Relaxed structures: Fm-3m Ir(100) on Fm-3m Rh(100)

1 cell of Ir(100) on 1 of Rh(100), with [01-1] along [011]; the film is strained by −1.0% and −1.0% in the plane and +0.8% along its normal. The learned potential PET-MAD placed the film on the substrate, for up to three pairs of terminations. DFT then relaxed up to 6 Å on each side of the interface, with the rest of the substrate held and the rest of the film rigid, and the same atoms of each slab alone.

The interface (Ir7Rh7), relaxed in r2SCAN+rVV10:
14
Lattice="2.6831 0 0 0 2.6831 0 0 0 38.4" pbc="T T F"
Rh 0.005 2.68 6.853
Rh 1.343 1.339 8.661
Rh 0.001 0 10.555
Rh 1.342 1.342 12.449
Rh 2.683 0.001 14.347
Rh 1.341 1.343 16.235
Rh 2.682 0.001 18.144
Ir 1.34 1.344 20.069
Ir 2.681 0.002 21.995
Ir 1.34 1.343 23.932
Ir 2.681 0.002 25.877
Ir 1.341 1.342 27.821
Ir 0.001 2.681 29.761
Ir 1.345 1.338 31.607

The slab of Fm-3m Rh(100) alone (Rh7), relaxed in r2SCAN+rVV10:
7
Lattice="2.6831 0 0 0 2.6831 0 0 0 25.6" pbc="T T F"
Rh 0.005 2.68 7.205
Rh 1.343 1.339 9.013
Rh 0.001 0 10.906
Rh 1.342 1.342 12.801
Rh 0 0 14.721
Rh 1.341 1.341 16.611
Rh 2.683 2.683 18.452

The strained slab of Fm-3m Ir(100) alone (Ir7), relaxed in r2SCAN+rVV10:
7
Lattice="2.6831 0 0 0 2.6831 0 0 0 25.6" pbc="T T F"
Ir 1.338 1.347 7.041
Ir 2.679 0.006 8.905
Ir 1.337 1.348 10.845
Ir 2.678 0.007 12.799
Ir 1.338 1.347 14.743
Ir 2.681 0.003 16.683
Ir 1.342 1.343 18.529
